Relaxed structures from a DFT study of an adlayer of Me-amd on Si-terminated NiSi2(111)

They can include metastable forms and reference structures, such as a clean host or a free molecule. Learned potentials proposed many of the starting structures, and made any amorphous part.

A slab (C20H45N10Ni48Si96), relaxed in rev-vdW-DF2 with the first 72 atoms held:
219
Lattice="13.3188 0 0 -6.6594 11.5344 0 0 0 30" pbc="T T F"
Si 2.22 0 6
Si 8.879 0 6
Si -1.11 1.922 6
Si 5.549 1.922 6
Si 2.22 3.845 6
Si 8.879 3.845 6
Si -1.11 5.767 6
Si 5.55 5.767 6
Si -4.44 7.69 6
Si 2.22 7.69 6
Si -1.11 9.612 6
Si 5.55 9.612 6
Ni 4.44 0 6.785
Ni 11.099 0 6.785
Ni 1.11 1.922 6.785
Ni 7.769 1.922 6.785
Ni -2.22 3.845 6.785
Ni 4.44 3.845 6.785
Ni 1.11 5.767 6.785
Ni 7.769 5.767 6.785
Ni -2.22 7.69 6.785
Ni 4.44 7.69 6.785
Ni -5.549 9.612 6.785
Ni 1.11 9.612 6.785
Si 0 0 7.57
Si 6.659 0 7.57
Si 3.33 1.922 7.57
Si 9.989 1.922 7.57
Si 0 3.845 7.57
Si 6.659 3.845 7.57
Si -3.33 5.767 7.57
Si 3.33 5.767 7.57
Si 0 7.69 7.57
Si 6.659 7.69 7.57
Si -3.33 9.612 7.57
Si 3.33 9.612 7.57
Si 4.44 0 9.139
Si 11.099 0 9.139
Si 1.11 1.922 9.139
Si 7.769 1.922 9.139
Si -2.22 3.845 9.139
Si 4.44 3.845 9.139
Si 1.11 5.767 9.139
Si 7.769 5.767 9.139
Si -2.22 7.69 9.139
Si 4.44 7.69 9.139
Si -5.549 9.612 9.139
Si 1.11 9.612 9.139
Ni 0 0 9.924
Ni 6.659 0 9.924
Ni 3.33 1.922 9.924
Ni 9.989 1.922 9.924
Ni 0 3.845 9.924
Ni 6.659 3.845 9.924
Ni -3.33 5.767 9.924
Ni 3.33 5.767 9.924
Ni 0 7.69 9.924
Ni 6.659 7.69 9.924
Ni -3.33 9.612 9.924
Ni 3.33 9.612 9.924
Si 2.22 0 10.709
Si 8.879 0 10.709
Si -1.11 1.922 10.709
Si 5.549 1.922 10.709
Si 2.22 3.845 10.709
Si 8.879 3.845 10.709
Si -1.11 5.767 10.709
Si 5.55 5.767 10.709
Si -4.44 7.69 10.709
Si 2.22 7.69 10.709
Si -1.11 9.612 10.709
Si 5.55 9.612 10.709
Si -0.006 0.009 12.295
Si 6.666 0.028 12.289
Si 3.328 1.971 12.295
Si 9.995 1.968 12.291
Si -0.003 3.865 12.287
Si 6.674 3.879 12.297
Si 3.338 5.757 12.29
Si 9.979 5.759 12.279
Si 0.002 7.664 12.29
Si 6.652 7.664 12.294
Si -3.332 9.61 12.289
Si 3.336 9.62 12.279
Ni 2.222 0.034 13.02
Ni 8.889 0.04 13.021
Ni -1.103 1.951 13.021
Ni 5.561 1.968 13.03
Ni 2.244 7.682 13
Ni 8.88 7.668 13.037
Ni -1.1 9.596 13.018
Ni 2.199 3.866 13.109
Ni 8.886 3.866 13.134
Ni -1.143 5.756 13.077
Ni 5.537 5.762 13.117
Ni 5.538 9.583 13.05
Si 4.453 0.021 13.747
Si 11.119 0.018 13.787
Si -5.543 9.606 13.764
Si 1.14 9.606 13.757
Si 1.084 1.931 13.916
Si 7.76 1.938 13.884
Si 4.415 3.838 13.937
Si 1.083 5.805 13.867
Si 7.746 5.775 13.945
Si -2.238 7.68 13.869
Si 11.103 3.826 13.977
Si 4.414 7.665 13.959
Si 2.221 0.016 15.401
Si 8.911 0.037 15.403
Si 5.541 1.95 15.448
Si 2.216 7.699 15.41
Si -1.084 9.596 15.39
Si 5.538 9.564 15.449
Si -1.099 1.922 15.454
Si 2.146 3.869 15.529
Si -1.198 5.757 15.504
Si 8.866 7.659 15.457
Si 8.853 3.87 15.564
Si 5.481 5.731 15.569
Ni -5.512 9.612 16.003
Ni 1.178 9.649 16
Ni -2.165 11.516 15.983
Ni 4.494 11.516 16.04
Ni 0.999 5.884 16.132
Ni 7.748 1.897 16.2
Ni -2.255 7.738 16.189
Ni 1.091 1.887 16.251
Ni 4.34 3.778 16.274
Ni 11.095 3.782 16.336
Ni 7.706 5.813 16.285
Ni 4.376 7.684 16.311
Si -3.343 9.76 16.88
Si -0.013 11.39 16.889
Si 3.308 1.653 17.01
Si 9.976 1.707 17.016
Si 6.601 3.813 16.998
Si -3.338 5.789 17.006
Si -0.021 7.945 16.972
Si 6.64 7.883 17.015
Si 3.3 9.786 16.965
Si 6.649 11.344 16.96
Si 0.113 3.925 17.059
Si 3.105 5.701 17.063
N -3.433 10.132 18.729
N -0.169 10.979 18.723
N 3.216 0.99 18.832
N 9.725 1.156 18.841
H 6.275 1.525 18.823
H -3.365 8.042 18.794
N -0.236 8.591 18.789
N 3.135 10.296 18.806
N 6.484 10.78 18.798
H 12.546 1.23 18.927
N 0.53 4.246 18.92
N 2.699 5.247 18.898
N 6.668 8.392 18.858
H 9.352 3.206 19.022
H -0.554 6.553 19.022
H 2.773 8.249 18.96
H 3.36 3.035 19.1
H -1.33 3.353 19.088
H 4.743 5.564 19.054
H 6.732 6.317 19.068
C 6.631 9.607 19.448
C -0.166 9.799 19.378
C -3.457 11.303 19.398
C 3.145 11.484 19.444
C 6.413 0.677 19.512
C 1.583 4.828 19.528
C -3.442 8.884 19.499
C 12.99 0.471 19.587
C 3.107 9.071 19.613
C 3.215 2.145 19.725
C 9.532 2.344 19.684
C 3.873 5.537 19.725
C 6.799 7.205 19.713
C -0.307 7.417 19.657
C -0.607 3.846 19.752
H 0.642 0.873 19.925
H 4.11 8.796 19.983
H 7.337 0.868 20.075
H 0.66 7.216 20.147
H -4.368 8.767 20.072
H 5.572 0.661 20.216
H -1.136 4.707 20.2
H 3.809 6.511 20.238
H 7.783 7.146 20.21
H -2.59 8.813 20.188
H 2.253 2.25 20.258
H 10.415 2.578 20.302
H 8.662 2.247 20.352
H -1.085 7.501 20.434
H 12.33 0.342 20.454
H 4.03 2.12 20.468
H 4.058 4.753 20.478
H 6.01 7.155 20.48
H 2.417 9.143 20.465
H -0.313 3.149 20.556
C -0.13 9.829 20.896
C -3.53 11.271 20.916
C 1.533 4.977 21.037
C 6.702 9.637 20.966
C 3.229 11.467 20.961
H 2.314 0.38 21.275
H 10.348 0.848 21.347
H 0.473 9.006 21.297
H -1.14 9.718 21.322
H -3.693 10.269 21.313
H 3.817 10.614 21.319
H 7.083 10.591 21.34
H 0.277 10.768 21.279
H 4.051 0.133 21.369
H 0.513 5.159 21.393
H 2.163 5.806 21.379
H 7.341 8.84 21.361
H 5.702 9.482 21.406
H 2.233 11.387 21.424
H 1.894 4.062 21.539

A slab (C20H45N10Ni48Si96), relaxed in rev-vdW-DF2 with the first 72 atoms held:
219
Lattice="13.3188 0 0 -6.6594 11.5344 0 0 0 30" pbc="T T F"
Si 2.22 0 6
Si 8.879 0 6
Si -1.11 1.922 6
Si 5.549 1.922 6
Si 2.22 3.845 6
Si 8.879 3.845 6
Si -1.11 5.767 6
Si 5.55 5.767 6
Si -4.44 7.69 6
Si 2.22 7.69 6
Si -1.11 9.612 6
Si 5.55 9.612 6
Ni 4.44 0 6.785
Ni 11.099 0 6.785
Ni 1.11 1.922 6.785
Ni 7.769 1.922 6.785
Ni -2.22 3.845 6.785
Ni 4.44 3.845 6.785
Ni 1.11 5.767 6.785
Ni 7.769 5.767 6.785
Ni -2.22 7.69 6.785
Ni 4.44 7.69 6.785
Ni -5.549 9.612 6.785
Ni 1.11 9.612 6.785
Si 0 0 7.57
Si 6.659 0 7.57
Si 3.33 1.922 7.57
Si 9.989 1.922 7.57
Si 0 3.845 7.57
Si 6.659 3.845 7.57
Si -3.33 5.767 7.57
Si 3.33 5.767 7.57
Si 0 7.69 7.57
Si 6.659 7.69 7.57
Si -3.33 9.612 7.57
Si 3.33 9.612 7.57
Si 4.44 0 9.139
Si 11.099 0 9.139
Si 1.11 1.922 9.139
Si 7.769 1.922 9.139
Si -2.22 3.845 9.139
Si 4.44 3.845 9.139
Si 1.11 5.767 9.139
Si 7.769 5.767 9.139
Si -2.22 7.69 9.139
Si 4.44 7.69 9.139
Si -5.549 9.612 9.139
Si 1.11 9.612 9.139
Ni 0 0 9.924
Ni 6.659 0 9.924
Ni 3.33 1.922 9.924
Ni 9.989 1.922 9.924
Ni 0 3.845 9.924
Ni 6.659 3.845 9.924
Ni -3.33 5.767 9.924
Ni 3.33 5.767 9.924
Ni 0 7.69 9.924
Ni 6.659 7.69 9.924
Ni -3.33 9.612 9.924
Ni 3.33 9.612 9.924
Si 2.22 0 10.709
Si 8.879 0 10.709
Si -1.11 1.922 10.709
Si 5.549 1.922 10.709
Si 2.22 3.845 10.709
Si 8.879 3.845 10.709
Si -1.11 5.767 10.709
Si 5.55 5.767 10.709
Si -4.44 7.69 10.709
Si 2.22 7.69 10.709
Si -1.11 9.612 10.709
Si 5.55 9.612 10.709
Si 6.655 0.006 12.276
Si 3.347 1.903 12.299
Si 9.991 1.914 12.294
Si -0.002 3.843 12.292
Si 6.664 3.851 12.291
Si -3.333 5.797 12.293
Si 3.332 5.772 12.284
Si -0.002 7.727 12.298
Si 6.665 7.714 12.272
Si -3.34 9.648 12.282
Si 3.345 9.64 12.282
Si -6.638 11.532 12.305
Ni 5.58 1.911 13.045
Ni 2.22 3.821 13.03
Ni 8.889 3.843 13.03
Ni -1.113 5.79 13.05
Ni 5.543 5.799 13.042
Ni 2.251 7.723 12.99
Ni 5.566 9.604 13.046
Ni 2.229 0.004 13.137
Ni 8.855 0.005 13.07
Ni -1.101 1.915 13.06
Ni -4.451 7.74 13.059
Ni -1.138 9.652 13.064
Si 4.454 3.833 13.778
Si 11.1 3.838 13.836
Si 1.138 5.789 13.751
Si 7.778 5.78 13.755
Si -2.239 7.723 13.83
Si 1.086 9.598 13.842
Si 4.437 11.513 13.818
Si 1.105 1.918 13.936
Si 7.78 1.935 13.941
Si 4.431 7.712 13.934
Si 4.444 0.036 13.998
Si 7.741 9.633 13.988
Si 2.235 3.818 15.424
Si 8.915 3.851 15.442
Si -1.134 5.795 15.424
Si 5.544 5.799 15.436
Si 2.233 7.694 15.395
Si 5.606 1.924 15.493
Si 12.186 1.893 15.469
Si -4.468 7.756 15.476
Si 5.512 9.584 15.491
Si -1.178 9.675 15.495
Si 2.161 11.494 15.469
Si 2.208 0.023 15.595
Ni 4.489 3.85 16.021
Ni 1.172 5.765 15.986
Ni 7.803 5.789 15.989
Ni -2.189 3.851 16.135
Ni -2.253 7.73 16.118
Ni 1.019 9.521 16.107
Ni 4.364 11.472 16.07
Ni 7.838 1.934 16.279
Ni 1.06 1.979 16.274
Ni 4.393 7.666 16.291
Ni 7.682 9.629 16.349
Ni 4.469 0.093 16.378
Si 6.674 3.994 16.898
Si 0.006 4.054 16.947
Si 3.309 5.61 16.934
Si 9.975 5.762 16.913
Si -0.007 7.506 16.907
Si 10.138 1.86 16.98
Si 6.628 7.512 17.025
Si -3.351 9.63 17.001
Si 3.147 9.666 17.012
Si 13.108 0.103 17.09
Si 3.307 2.161 17.072
Si 0.175 11.462 17.079
N 6.577 4.499 18.722
N -0.396 6.974 18.687
H -1.093 8.939 18.732
N 10.668 1.814 18.81
N -0.037 4.61 18.765
N 3.163 5.154 18.771
N 6.896 6.857 18.839
N 12.592 0.402 18.943
H 5.71 2.625 18.918
N 3.213 2.772 18.909
H 9.305 3.39 18.886
H 2.746 7.187 18.871
N 2.787 10.027 18.875
N 0.656 11.133 18.927
H 0.318 2.582 19.014
H 4.575 8.964 19.005
H 5.361 0.25 19.132
H 7.162 8.889 19.119
H 3.006 0.723 19.22
C -0.263 5.807 19.343
H -5.553 10.999 19.256
C 6.96 5.622 19.365
C -0.884 8.129 19.444
C 11.559 1.065 19.496
C 6.37 3.277 19.506
C 3.281 4.001 19.457
C 3.087 6.39 19.548
C 1.732 10.569 19.517
C 9.833 2.728 19.59
C 0.122 3.458 19.647
H 7.301 2.719 19.674
C 7.363 7.965 19.673
C 3.874 9.469 19.689
C 3.161 1.631 19.822
H 8.456 7.937 19.844
C -0.467 11.501 19.793
H 4.075 6.687 19.94
C -6.404 11.353 19.858
H -1.828 7.904 19.968
H 9.084 2.197 20.202
H -0.787 3.288 20.237
H -0.138 8.494 20.169
H 4.425 10.246 20.228
H 10.436 3.371 20.256
H 0.97 3.567 20.339
H 4.094 1.493 20.394
H 2.371 6.317 20.383
H 3.517 8.725 20.417
H 6.521 10.487 20.417
H -0.816 10.663 20.42
H 6.426 0.818 20.454
H 2.33 1.724 20.54
H 5.891 3.484 20.472
H 0.624 0.557 20.587
H 6.842 8 20.647
C 7.546 5.489 20.755
C -0.445 5.844 20.848
H 8.496 6.045 20.8
C 11.405 1.033 21.008
C 3.479 4.13 20.958
H 7.756 4.447 21.011
C 1.727 10.554 21.036
H -1.516 5.724 21.094
H 4.208 4.923 21.177
H 10.348 1.045 21.292
H -0.117 6.798 21.273
H 3.835 3.203 21.415
H 0.098 5.043 21.358
H 1.047 9.775 21.42
H 1.363 11.511 21.435
H 11.867 0.147 21.456
H 11.874 1.91 21.485
H 2.545 4.413 21.471
H 6.888 5.911 21.532
H 2.715 10.368 21.461

A slab (C20H45N10Ni48Si96), relaxed in rev-vdW-DF2 with the first 72 atoms held:
219
Lattice="13.3188 0 0 -6.6594 11.5344 0 0 0 30" pbc="T T F"
Si 2.22 0 6
Si 8.879 0 6
Si -1.11 1.922 6
Si 5.549 1.922 6
Si 2.22 3.845 6
Si 8.879 3.845 6
Si -1.11 5.767 6
Si 5.55 5.767 6
Si -4.44 7.69 6
Si 2.22 7.69 6
Si -1.11 9.612 6
Si 5.55 9.612 6
Ni 4.44 0 6.785
Ni 11.099 0 6.785
Ni 1.11 1.922 6.785
Ni 7.769 1.922 6.785
Ni -2.22 3.845 6.785
Ni 4.44 3.845 6.785
Ni 1.11 5.767 6.785
Ni 7.769 5.767 6.785
Ni -2.22 7.69 6.785
Ni 4.44 7.69 6.785
Ni -5.549 9.612 6.785
Ni 1.11 9.612 6.785
Si 0 0 7.57
Si 6.659 0 7.57
Si 3.33 1.922 7.57
Si 9.989 1.922 7.57
Si 0 3.845 7.57
Si 6.659 3.845 7.57
Si -3.33 5.767 7.57
Si 3.33 5.767 7.57
Si 0 7.69 7.57
Si 6.659 7.69 7.57
Si -3.33 9.612 7.57
Si 3.33 9.612 7.57
Si 4.44 0 9.139
Si 11.099 0 9.139
Si 1.11 1.922 9.139
Si 7.769 1.922 9.139
Si -2.22 3.845 9.139
Si 4.44 3.845 9.139
Si 1.11 5.767 9.139
Si 7.769 5.767 9.139
Si -2.22 7.69 9.139
Si 4.44 7.69 9.139
Si -5.549 9.612 9.139
Si 1.11 9.612 9.139
Ni 0 0 9.924
Ni 6.659 0 9.924
Ni 3.33 1.922 9.924
Ni 9.989 1.922 9.924
Ni 0 3.845 9.924
Ni 6.659 3.845 9.924
Ni -3.33 5.767 9.924
Ni 3.33 5.767 9.924
Ni 0 7.69 9.924
Ni 6.659 7.69 9.924
Ni -3.33 9.612 9.924
Ni 3.33 9.612 9.924
Si 2.22 0 10.709
Si 8.879 0 10.709
Si -1.11 1.922 10.709
Si 5.549 1.922 10.709
Si 2.22 3.845 10.709
Si 8.879 3.845 10.709
Si -1.11 5.767 10.709
Si 5.55 5.767 10.709
Si -4.44 7.69 10.709
Si 2.22 7.69 10.709
Si -1.11 9.612 10.709
Si 5.55 9.612 10.709
Si 6.665 0.012 12.288
Si 3.334 1.938 12.308
Si 10.012 1.93 12.289
Si 0.028 3.842 12.283
Si 6.654 3.841 12.287
Si -3.337 5.79 12.292
Si 3.35 5.79 12.298
Si 0.016 7.696 12.283
Si 6.662 7.693 12.276
Si 3.344 9.634 12.301
Si -3.328 9.651 12.284
Si -6.646 11.527 12.272
Ni 8.87 3.85 12.999
Ni -1.093 5.759 13.017
Ni -4.453 7.747 13.015
Ni -1.094 9.612 13.031
Ni 2.197 0.018 13.064
Ni 8.874 0.035 13.062
Ni -1.058 1.911 13.056
Ni 5.562 1.915 13.087
Ni 2.232 3.876 13.067
Ni 5.572 5.762 13.087
Ni 2.224 7.717 13.067
Ni 5.58 9.601 13.06
Si 11.094 3.832 13.757
Si 7.813 5.788 13.845
Si -2.233 7.691 13.765
Si 4.447 7.692 13.844
Si -2.241 11.526 13.831
Si 4.452 11.523 13.792
Si 4.443 3.84 13.883
Si 1.118 5.788 13.88
Si 1.11 9.645 13.884
Si 1.155 1.95 13.965
Si 7.78 1.956 13.95
Si -5.545 9.64 14
Si 8.892 3.855 15.412
Si -1.108 5.725 15.393
Si -4.425 7.759 15.432
Si -1.12 9.585 15.421
Si 2.196 0.028 15.521
Si 8.873 0.047 15.491
Si -1.045 1.884 15.45
Si 5.554 1.912 15.499
Si 2.242 3.915 15.497
Si 5.589 5.763 15.48
Si 2.227 7.751 15.479
Si 5.579 9.581 15.486
Ni 11.104 3.758 15.997
Ni -2.222 7.617 16.009
Ni 4.449 11.483 16.041
Ni 7.901 5.814 16.112
Ni 4.456 7.668 16.13
Ni -2.241 11.452 16.089
Ni 4.478 3.845 16.192
Ni 1.067 5.864 16.19
Ni 1.065 9.699 16.198
Ni 1.15 2.012 16.302
Ni 7.774 2.013 16.294
Ni -5.547 9.635 16.376
Si 10.137 1.86 16.93
Si -3.157 5.669 16.925
Si -0.137 7.8 16.938
Si 3.32 9.614 16.932
Si 6.553 0.1 16.987
Si 13.205 0.119 17.035
Si -0.147 3.979 16.969
Si 3.308 5.767 16.953
Si 6.683 7.55 16.989
Si -3.151 9.48 17.036
Si 3.536 1.826 17.07
Si 6.7 4.087 17.051
N 6.192 0.252 18.836
N 12.718 0.522 18.841
N 10.624 1.661 18.766
N -0.571 4.414 18.782
N -2.711 5.469 18.781
N 6.239 7.089 18.773
N -0.454 8.047 18.785
H 5.67 9.101 18.76
N 4.253 1.643 18.895
N 6.517 4.711 18.881
H 1.367 7.021 18.863
N -2.619 9.076 18.89
H 9.173 3.12 18.98
H 1.405 3.854 18.963
H 8.866 6.597 18.953
H 1.431 10.927 18.995
H -4.63 9.52 19.114
H 1.415 0.17 19.16
H 6.81 2.682 19.197
H 3.278 3.44 19.215
C 11.574 0.956 19.404
C -1.677 4.871 19.4
C 6.292 5.92 19.438
C 5.162 0.841 19.479
C 5.741 8.275 19.483
C -1.522 8.537 19.455
C 9.594 2.301 19.582
C 0.536 3.967 19.621
C 9.518 5.997 19.604
C 0.693 7.55 19.556
C 0.568 11.141 19.647
C 0.483 0.14 19.745
H 8.767 1.623 19.828
C 3.452 2.502 19.768
C 6.655 3.585 19.802
C -3.745 9.423 19.762
H 4.73 8.109 19.89
H 2.478 2.056 20.022
H 8.902 5.193 20.041
H 1.272 8.372 20.016
H 0.341 2.987 20.091
H 0.236 10.182 20.063
H 7.033 10.657 20.155
H 0.397 6.837 20.34
H 6.422 8.592 20.293
H -3.592 10.39 20.274
H 5.762 3.454 20.426
H 0.797 4.696 20.406
H -3.436 6.637 20.418
H 7.556 0.248 20.481
H 10.001 2.717 20.514
H 7.522 3.694 20.479
H -3.968 8.653 20.517
H 0.581 0.845 20.588
H 3.965 2.766 20.703
C 11.337 0.609 20.862
C -1.721 4.707 20.908
C 6.075 5.939 20.938
C 5.072 0.635 20.98
C -1.464 8.478 20.975
H 10.264 0.483 21.055
H 5.18 11.202 21.117
H -1.324 3.725 21.197
H 5.131 5.427 21.19
H 4.032 0.694 21.324
H -2.734 4.796 21.311
H 6.025 6.95 21.346
H -1.789 7.494 21.349
H -0.445 8.634 21.346
H -1.186 11.195 21.271
H -1.09 5.456 21.414
H -2.11 9.229 21.436
H 5.648 1.398 21.531
H 6.88 5.405 21.462
H 11.711 1.382 21.555

A slab (C20H45N10Ni48Si96), relaxed in rev-vdW-DF2 with the first 72 atoms held:
219
Lattice="13.3188 0 0 -6.6594 11.5344 0 0 0 30" pbc="T T F"
Si 2.22 0 6
Si 8.879 0 6
Si -1.11 1.922 6
Si 5.549 1.922 6
Si 2.22 3.845 6
Si 8.879 3.845 6
Si -1.11 5.767 6
Si 5.55 5.767 6
Si -4.44 7.69 6
Si 2.22 7.69 6
Si -1.11 9.612 6
Si 5.55 9.612 6
Ni 4.44 0 6.785
Ni 11.099 0 6.785
Ni 1.11 1.922 6.785
Ni 7.769 1.922 6.785
Ni -2.22 3.845 6.785
Ni 4.44 3.845 6.785
Ni 1.11 5.767 6.785
Ni 7.769 5.767 6.785
Ni -2.22 7.69 6.785
Ni 4.44 7.69 6.785
Ni -5.549 9.612 6.785
Ni 1.11 9.612 6.785
Si 0 0 7.57
Si 6.659 0 7.57
Si 3.33 1.922 7.57
Si 9.989 1.922 7.57
Si 0 3.845 7.57
Si 6.659 3.845 7.57
Si -3.33 5.767 7.57
Si 3.33 5.767 7.57
Si 0 7.69 7.57
Si 6.659 7.69 7.57
Si -3.33 9.612 7.57
Si 3.33 9.612 7.57
Si 4.44 0 9.139
Si 11.099 0 9.139
Si 1.11 1.922 9.139
Si 7.769 1.922 9.139
Si -2.22 3.845 9.139
Si 4.44 3.845 9.139
Si 1.11 5.767 9.139
Si 7.769 5.767 9.139
Si -2.22 7.69 9.139
Si 4.44 7.69 9.139
Si -5.549 9.612 9.139
Si 1.11 9.612 9.139
Ni 0 0 9.924
Ni 6.659 0 9.924
Ni 3.33 1.922 9.924
Ni 9.989 1.922 9.924
Ni 0 3.845 9.924
Ni 6.659 3.845 9.924
Ni -3.33 5.767 9.924
Ni 3.33 5.767 9.924
Ni 0 7.69 9.924
Ni 6.659 7.69 9.924
Ni -3.33 9.612 9.924
Ni 3.33 9.612 9.924
Si 2.22 0 10.709
Si 8.879 0 10.709
Si -1.11 1.922 10.709
Si 5.549 1.922 10.709
Si 2.22 3.845 10.709
Si 8.879 3.845 10.709
Si -1.11 5.767 10.709
Si 5.55 5.767 10.709
Si -4.44 7.69 10.709
Si 2.22 7.69 10.709
Si -1.11 9.612 10.709
Si 5.55 9.612 10.709
Si 6.656 0.025 12.29
Si 3.341 1.911 12.29
Si 9.987 1.93 12.277
Si 0.014 3.852 12.292
Si 6.655 3.859 12.275
Si 3.368 5.776 12.3
Si 9.964 5.781 12.293
Si 0.003 7.711 12.294
Si 6.684 7.702 12.287
Si -3.329 9.632 12.283
Si 3.343 9.629 12.298
Si -6.652 11.531 12.275
Ni 8.864 0.032 13.05
Ni -1.095 1.92 13.023
Ni 2.256 3.83 13.026
Ni 8.85 3.83 13.023
Ni -1.136 5.787 13.021
Ni 5.562 1.952 13.078
Ni 5.591 5.78 13.081
Ni -4.427 7.729 13.06
Ni 2.239 7.704 13.052
Ni -1.111 9.629 13.052
Ni 5.58 9.607 13.057
Ni -4.466 11.524 13.077
Si 1.113 5.756 13.744
Si 4.425 0.022 13.802
Si 11.074 3.841 13.761
Si 1.111 9.631 13.839
Si 4.437 11.522 13.782
Si 1.116 1.929 13.867
Si 4.455 3.869 13.913
Si 7.825 5.781 13.886
Si -2.221 7.712 13.908
Si 4.467 7.694 13.862
Si 7.758 1.932 13.983
Si -5.545 9.608 14.013
Si 12.208 1.895 15.407
Si 2.253 3.838 15.441
Si 8.871 3.814 15.447
Si -1.141 5.762 15.403
Si 2.243 7.708 15.44
Si 2.18 0.026 15.51
Si 8.857 0.007 15.474
Si 5.535 2.002 15.508
Si 5.652 5.793 15.495
Si -4.374 7.74 15.51
Si 5.567 9.578 15.486
Si -1.113 9.655 15.462
Ni 4.4 0.079 16.047
Ni 11.076 3.782 16.003
Ni 1.065 5.725 15.971
Ni 4.422 11.49 16.029
Ni 1.106 9.615 16.132
Ni 1.074 1.971 16.18
Ni 4.455 3.954 16.245
Ni 7.94 5.784 16.164
Ni -2.129 7.718 16.239
Ni 4.463 7.662 16.165
Ni 7.745 1.937 16.339
Ni -5.545 9.623 16.378
Si 10.121 1.856 16.945
Si -0.124 3.925 16.889
Si 3.144 5.86 16.947
Si 0.152 7.606 16.926
Si 13.175 0.108 16.979
Si 3.318 1.98 16.97
Si -3.086 5.679 17.024
Si 3.334 9.607 16.959
Si -3.179 9.715 17.044
Si -0.134 11.475 16.967
Si 6.704 4.036 17.064
Si 6.685 7.518 17.069
N -0.414 4.195 18.733
N 12.735 0.521 18.785
N 10.645 1.677 18.771
H 1.506 3.365 18.841
N 2.65 6.145 18.768
N 0.59 7.387 18.753
N -0.532 11.077 18.781
N 6.582 4.536 18.909
N -2.481 5.391 18.856
N 6.445 6.927 18.898
N -2.712 10.094 18.873
H 9.121 3.07 19.008
H 4.125 4.716 19.03
H -1.37 8.02 18.978
H 1.529 11.329 18.951
H 1.433 0.114 19.06
H 6.193 2.498 19.079
H 9.13 6.545 19.134
H 5.828 8.908 19.074
H -4.427 8.969 19.201
C 11.609 0.959 19.38
C -1.452 4.726 19.412
C 1.669 6.853 19.36
C -1.672 10.748 19.425
C 0.68 3.622 19.521
C 6.593 5.739 19.522
C 9.67 2.348 19.632
C -0.484 7.88 19.615
C 0.647 11.332 19.611
C 0.506 0.077 19.655
C 3.563 5.426 19.654
C 9.826 5.955 19.749
C 6.143 8.089 19.739
C 6.367 3.354 19.752
C -3.67 9.494 19.803
H 0.381 2.693 20.03
H 7.028 10.581 20.012
H 7.261 0.766 20.131
H 8.934 1.656 20.061
H 4.272 6.107 20.142
H -0.234 8.845 20.078
H 1.05 4.33 20.276
H 9.239 5.17 20.255
H 7.01 8.434 20.331
H 7.233 3.111 20.39
H 5.48 3.469 20.398
H 3.033 4.853 20.432
H -0.737 7.165 20.412
H 5.311 7.888 20.436
H -4.19 10.229 20.434
H 0.794 10.54 20.368
H 0.637 0.737 20.528
H 10.157 2.884 20.458
H -3.057 6.62 20.514
H -3.172 8.77 20.471
C 11.405 0.602 20.839
C -1.406 4.58 20.923
C 1.808 7.091 20.853
C -1.788 11.117 20.89
C 6.754 5.76 21.031
H 10.336 0.498 21.064
H 2.865 7.2 21.123
H 5.234 11.181 21.07
H -2.798 11.495 21.099
H 5.585 0.365 21.164
H -1.084 3.57 21.208
H 1.291 8.006 21.156
H 7.323 6.643 21.348
H -2.37 4.776 21.398
H 7.282 4.87 21.391
H -0.673 5.275 21.367
H 11.815 1.357 21.531
H 1.403 6.262 21.459
H 5.783 5.793 21.554
H -1.618 10.254 21.557
